Crystal record: BeAg2Br4 (I-42m)

This crystal was modelled from BeAg2I4 (I-42m; itself a constructed crystal) by replacing I by Br.

We optimised the atoms and lattice with plane-wave r2SCAN in our DFT code, keeping the symmetry. We then ran the hybrid HSE06 (VASP) on the result. For comparison we relaxed it with PBEsol (our DFT code).

Computing times, on virtual CPUs of a shared AMD EPYC server
Method | k-points | One run
r2SCAN (our DFT code) | 5×5×5 | 34 s on 1 CPU
PBEsol (our DFT code) | 5×5×5 | 19 s on 1 CPU
rSCAN (VASP) | 5×5×5 | not given
CAM-B3LYP (VASP) | 3×3×3 | not given
HSE06 (VASP) | 3×3×3 | not given
HSE06+BSE (VASP) | 6×6×6 | not given
One run is the wall time to compute the 7-atom cell from scratch, at fixed geometry with those k-points, plus any analysis of its bands, orbitals and charges, which differs between methods. The time of a method with +BSE in its name includes its semilocal bands and screening, but not the run whose gap it borrows.

The formation energy's elemental references include the Br2 molecule.

The crystal is tetragonal (I-42m). Its primitive cell in fractional coordinates:
a, b, c = 6.932, 6.932, 6.932 Å; α, β, γ = 126.83°, 126.83°, 78.52°
Be 0 0 0
Ag 0.25 0.75 0.5
Ag 0.75 0.25 0.5
Br 0.893 0.3203 0
Br 0.6797 0.6797 0.5727
Br 0.3203 0.893 0
Br 0.107 0.107 0.4273

Be has 4 Br at 2.20 Å; Ag has 4 Br at 2.70 Å.

Band gap (eV): r2SCAN gives 2.95, HSE06 gives 3.81, PBEsol gives 2.31
Formation energy (eV/atom): r2SCAN gives −0.844, PBEsol gives −0.712
Volume per atom (Å³): r2SCAN gives 29.51, PBEsol gives 28.08
Bulk modulus (GPa): PBEsol gives 18
Harmonic-mean electron mass (m_e): r2SCAN gives 0.316, PBEsol gives 0.282
Harmonic-mean hole mass (m_e): r2SCAN gives 0.99, PBEsol gives 0.84

In r2SCAN the gap is direct; the valence edge is mainly Br p and Ag d. CAM-B3LYP typically makes a semiconductor's gap 2.5 eV too wide. The hybrid CAM-B3LYP in the program VASP disagrees on the band gap, giving 6.60 eV. The tight-binding model GFN1-xTB disagrees on the harmonic-mean electron mass, giving 0.577 m_e. M11-L in the program VASP has no result, as it failed a test of convergence. Excitons were added by the Bethe-Salpeter equation (HSE06+BSE, in VASP), on r2SCAN bands moved rigidly to the gap of HSE06. In tests, such excitons' binding energies lay 10 to 90% above those of published calculations. The ions are held still. In a polar crystal their screening weakens the real binding, at times severalfold if it is well under 1 eV. The equation's k-mesh and limited bands can put its refractive index 5% off, or 10% near the absorption edge. HSE06's gap is often 1 to 3 eV too narrow in a wide-gap crystal, and about 1 eV in a thin film, which puts the excitons too low by as much, and an index up to 15% too high. In HSE06+BSE, the lowest direct exciton's binding energy is 0.50 eV, the lowest bright exciton's energy is 3.31 eV and the mean refractive index at 589 nm is 2.01. The binding energy counts from the smallest direct gap, and that exciton is bright.

At 0 K, r2SCAN finds a vibration that is very soft or unstable.